Relaxed structures: P42/mnm MgTa2O6(100) on P42/ncm AuBr(001)

2 cells of MgTa2O6(100) on 5 of AuBr(001), with [001] along [120]; the film is strained by +1.9% and −0.6% in the plane and −0.5% along its normal. The learned potential PET-MAD placed the film on the substrate, for up to three pairs of terminations. DFT then relaxed up to 6 Å on each side of the interface, with the rest of the substrate held and the rest of the film rigid, and the same atoms of each slab alone.

The interface (30 Au, 30 Br, 16 Mg, 96 O and 32 Ta atoms), relaxed in r2SCAN+rVV10:
204
Lattice="4.1836 8.3673 0 -8.3673 4.1836 0 0 0 51.2" pbc="T T F"
Br 0.002 2.089 6.777
Br -4.181 6.273 6.777
Br 0.002 6.273 6.777
Br -4.181 10.457 6.777
Br 0.002 10.457 6.777
Au -5.226 3.131 8.772
Au -1.042 3.131 8.772
Au -7.319 5.225 8.77
Au -3.136 5.225 8.77
Au 1.048 5.225 8.77
Au -5.226 7.314 8.772
Au -1.042 7.314 8.772
Au 3.141 7.314 8.772
Au -3.136 9.409 8.77
Au 1.048 9.409 8.77
Br -6.273 4.176 10.756
Br -2.089 4.176 10.756
Br -6.273 8.36 10.756
Br -2.089 8.36 10.756
Br 2.095 8.36 10.756
Br -4.184 2.092 13.059
Br 0 2.092 13.059
Br -4.184 6.276 13.059
Br 0 6.276 13.059
Br -4.184 10.459 13.059
Au -1.046 1.046 15.045
Au -3.138 3.138 15.045
Au 1.046 3.138 15.045
Au -5.23 5.23 15.045
Au -1.046 5.23 15.045
Au -3.138 7.321 15.045
Au 1.046 7.321 15.045
Au -5.23 9.413 15.045
Au -1.046 9.413 15.045
Au -3.138 11.505 15.045
Br -6.276 4.184 17.031
Br -2.092 4.184 17.031
Br 2.092 4.184 17.031
Br -2.092 8.367 17.031
Br 2.092 8.367 17.031
Br -4.133 10.384 19.246
Br -4.213 2.15 19.257
Br -0.058 2.191 19.345
Br 0.018 6.203 19.345
Br -4.184 6.277 19.406
Au 3.147 7.29 21.163
Au 1.046 9.418 21.18
Au -5.262 3.16 21.257
Au -7.361 5.276 21.275
Au -1.024 7.294 21.298
Au -3.095 9.39 21.267
Au -1.088 3.178 21.388
Au -3.159 5.229 21.406
Au 1.056 5.198 21.368
Au -5.22 7.337 21.396
Br 2.113 8.349 23.126
Br -6.349 4.184 23.238
Br -2.04 8.376 23.27
Br -2.167 4.153 23.418
Br -6.25 8.39 23.389
O 0.532 5.613 25.938
O -3.661 7.699 25.948
O 2.099 8.658 26.003
O -2.088 10.749 25.975
O -0.537 2.831 26.076
O -4.718 4.922 26.081
Mg 0.868 7.353 26.895
Mg -3.317 9.445 26.889
Ta -1.846 1.765 27.029
Ta -6.034 3.846 27.015
Ta -0.465 4.535 26.999
Ta -4.653 6.619 27.011
O -2.254 3.703 27.664
O -6.441 5.79 27.66
O -3.602 11.502 27.847
O -0.922 6.367 27.855
O -5.106 8.457 27.862
O 0.583 9.416 27.853
O -0.804 1.165 28.449
O -4.994 3.251 28.442
O 0.654 4.07 28.419
O -3.529 6.156 28.427
O 2.07 6.763 28.467
O -2.114 8.854 28.464
Mg 0.864 2.142 29.303
Mg -3.322 4.232 29.304
Ta 2.248 4.952 29.327
Ta -1.935 7.043 29.326
Ta 3.626 7.706 29.327
Ta -0.56 9.798 29.328
O -0.453 8.026 30.199
O -4.636 10.12 30.199
O -3.253 2.351 30.258
O -7.434 4.441 30.256
O -1.777 5.304 30.261
O -5.962 7.396 30.261
O 0.919 5.487 30.722
O -3.264 7.579 30.721
O 2.403 8.448 30.723
O -1.782 10.539 30.724
O -0.465 2.807 30.774
O -4.649 4.898 30.774
Ta -1.952 1.805 31.664
Ta -6.136 3.897 31.664
Ta -0.561 4.595 31.672
Ta -4.744 6.687 31.672
Mg 0.834 7.384 31.667
Mg -3.349 9.476 31.667
O -2.04 3.588 32.572
O -6.224 5.68 32.572
O -0.736 6.328 32.62
O -4.92 8.42 32.62
O 0.741 9.277 32.616
O -3.443 11.368 32.616
O -0.738 1.097 33.053
O -4.922 3.189 33.053
O 0.746 4.045 33.051
O -3.438 6.137 33.051
O 2.145 6.726 33.103
O -2.038 8.818 33.103
Mg 0.834 2.156 34.008
Mg -3.35 4.248 34.008
Ta 2.23 4.944 34.011
Ta -1.954 7.035 34.011
Ta 3.625 7.733 34.004
Ta -0.558 9.825 34.004
O -0.472 8.044 34.91
O -4.656 10.136 34.91
O -3.254 2.356 34.96
O -7.438 4.448 34.96
O -1.774 5.306 34.962
O -5.958 7.398 34.962
O -0.473 2.818 35.442
O -4.657 4.91 35.442
O 0.927 5.494 35.392
O -3.257 7.586 35.392
O 2.412 8.444 35.393
O -1.771 10.536 35.393
Ta -1.952 1.805 36.346
Ta -6.136 3.897 36.346
Mg 0.834 7.384 36.348
Mg -3.349 9.476 36.348
Ta -0.561 4.595 36.353
Ta -4.744 6.687 36.353
O -2.04 3.588 37.253
O -6.224 5.68 37.253
O -0.736 6.328 37.301
O -4.92 8.42 37.301
O 0.741 9.277 37.298
O -3.443 11.368 37.298
O -0.738 1.097 37.734
O -4.922 3.189 37.734
O 0.746 4.045 37.733
O -3.438 6.137 37.733
O 2.145 6.726 37.784
O -2.038 8.818 37.784
Mg 0.834 2.156 38.689
Mg -3.35 4.248 38.689
Ta 2.23 4.944 38.692
Ta -1.954 7.035 38.692
Ta 3.625 7.733 38.685
Ta -0.558 9.825 38.685
O -3.272 2.356 39.635
O -7.456 4.447 39.635
O -1.789 5.316 39.637
O -5.972 7.408 39.637
O -0.469 8.038 39.582
O -4.653 10.13 39.582
O -0.459 2.803 40.141
O -4.643 4.895 40.141
O 0.925 5.494 40.092
O -3.258 7.586 40.092
O 2.398 8.445 40.087
O -1.786 10.537 40.087
Ta -1.931 1.816 41.024
Ta -6.115 3.908 41.024
Ta -0.558 4.565 41.026
Ta -4.742 6.657 41.026
Mg 0.867 7.367 41.049
Mg -3.317 9.459 41.049
O -2.106 3.623 41.904
O -6.29 5.715 41.904
O -0.79 6.379 41.931
O -4.974 8.47 41.931
O 0.667 9.287 41.934
O -3.516 11.378 41.934
O -0.907 1.134 42.475
O -5.091 3.225 42.475
O 0.6 4.165 42.484
O -3.584 6.257 42.484
O 1.922 6.845 42.697
O -2.261 8.937 42.697
Ta 2.332 4.903 43.335
Ta -1.852 6.995 43.335
Ta 3.716 7.672 43.337
Ta -0.468 9.764 43.337
Mg 0.872 2.132 43.483
Mg -3.311 4.223 43.483
O -0.565 8.081 44.296
O -4.748 10.173 44.296
O -3.694 2.483 44.425
O -7.877 4.575 44.425
O -2.135 5.569 44.417
O -6.319 7.661 44.417

The strained slab of P42/mnm MgTa2O6(100) alone (16 Mg, 96 O and 32 Ta atoms), relaxed in r2SCAN+rVV10:
144
Lattice="4.1836 8.3673 0 -8.3673 4.1836 0 0 0 32" pbc="T T F"
O 0.53 5.609 6.766
O -3.654 7.7 6.766
O 2.072 8.692 6.765
O -2.112 10.784 6.764
O -0.548 2.846 6.884
O -4.732 4.938 6.884
Mg 0.889 7.357 7.697
Mg -3.295 9.449 7.697
Ta -1.845 1.762 7.832
Ta -6.029 3.853 7.832
Ta -0.46 4.533 7.834
Ta -4.643 6.625 7.834
O -2.251 3.696 8.488
O -6.435 5.788 8.488
O -0.915 6.361 8.687
O -5.099 8.453 8.687
O 0.602 9.394 8.684
O -3.582 11.486 8.684
O -0.794 1.146 9.245
O -4.978 3.237 9.246
O 0.664 4.06 9.246
O -3.52 6.152 9.246
O 2.082 6.759 9.279
O -2.102 8.851 9.279
Mg 0.869 2.136 10.127
Mg -3.315 4.228 10.127
Ta 3.634 7.703 10.147
Ta -0.55 9.795 10.147
Ta 2.256 4.95 10.15
Ta -1.927 7.042 10.15
O -0.451 8.026 11.026
O -4.635 10.118 11.026
O -3.248 2.35 11.082
O -7.431 4.442 11.082
O -1.772 5.301 11.086
O -5.956 7.393 11.086
O 0.924 5.486 11.542
O -3.26 7.577 11.542
O 2.407 8.447 11.541
O -1.776 10.539 11.541
O -0.461 2.803 11.593
O -4.644 4.895 11.593
Ta -1.946 1.801 12.485
Ta -6.13 3.893 12.485
Ta -0.555 4.591 12.493
Ta -4.738 6.683 12.493
Mg 0.84 7.381 12.488
Mg -3.343 9.472 12.488
O -2.034 3.584 13.393
O -6.218 5.676 13.393
O -0.73 6.325 13.441
O -4.914 8.416 13.441
O 0.747 9.273 13.437
O -3.437 11.365 13.437
O -0.732 1.093 13.874
O -4.916 3.185 13.874
O 0.752 4.041 13.873
O -3.432 6.133 13.873
O 2.151 6.722 13.924
O -2.032 8.814 13.924
Mg 0.84 2.152 14.829
Mg -3.344 4.244 14.829
Ta 2.236 4.94 14.832
Ta -1.947 7.032 14.832
Ta 3.631 7.729 14.825
Ta -0.552 9.821 14.825
O -0.466 8.04 15.732
O -4.649 10.132 15.732
O -3.248 2.352 15.781
O -7.431 4.444 15.781
O -1.768 5.302 15.784
O -5.952 7.394 15.784
O 0.933 5.49 16.214
O -3.251 7.582 16.214
O 2.418 8.44 16.214
O -1.765 10.532 16.214
O -0.467 2.814 16.263
O -4.651 4.906 16.263
Ta -1.946 1.801 17.167
Ta -6.13 3.893 17.167
Ta -0.555 4.591 17.174
Ta -4.738 6.683 17.174
Mg 0.84 7.381 17.169
Mg -3.343 9.472 17.169
O -2.034 3.584 18.074
O -6.218 5.676 18.074
O -0.73 6.325 18.122
O -4.914 8.416 18.122
O 0.747 9.273 18.119
O -3.437 11.365 18.119
O -0.732 1.093 18.555
O -4.916 3.185 18.555
O 0.752 4.041 18.554
O -3.432 6.133 18.554
O 2.151 6.722 18.605
O -2.032 8.814 18.605
Mg 0.84 2.152 19.51
Mg -3.344 4.244 19.51
Ta 2.236 4.94 19.513
Ta -1.947 7.032 19.513
Ta 3.631 7.729 19.506
Ta -0.552 9.821 19.506
O -0.463 8.035 20.403
O -4.646 10.126 20.403
O -3.266 2.352 20.456
O -7.449 4.444 20.456
O -1.783 5.312 20.458
O -5.966 7.404 20.458
O 0.931 5.49 20.913
O -3.252 7.582 20.913
O 2.404 8.441 20.908
O -1.78 10.533 20.908
O -0.453 2.799 20.962
O -4.637 4.891 20.962
Ta -1.925 1.812 21.846
Ta -6.109 3.904 21.846
Ta -0.552 4.561 21.847
Ta -4.736 6.653 21.847
Mg 0.873 7.363 21.871
Mg -3.311 9.455 21.871
O -2.1 3.619 22.725
O -6.284 5.711 22.725
O -0.784 6.375 22.752
O -4.968 8.467 22.752
O 0.674 9.283 22.756
O -3.51 11.375 22.756
O -0.901 1.13 23.296
O -5.085 3.222 23.296
O 0.606 4.161 23.305
O -3.578 6.253 23.305
O 1.928 6.841 23.518
O -2.255 8.933 23.518
Ta 2.338 4.899 24.156
Ta -1.846 6.991 24.156
Ta 3.722 7.668 24.159
Ta -0.462 9.76 24.159
Mg 0.879 2.128 24.304
Mg -3.305 4.22 24.304
O -0.559 8.077 25.117
O -4.742 10.169 25.117
O -3.688 2.479 25.246
O -7.871 4.571 25.246
O -2.129 5.565 25.238
O -6.312 7.657 25.238
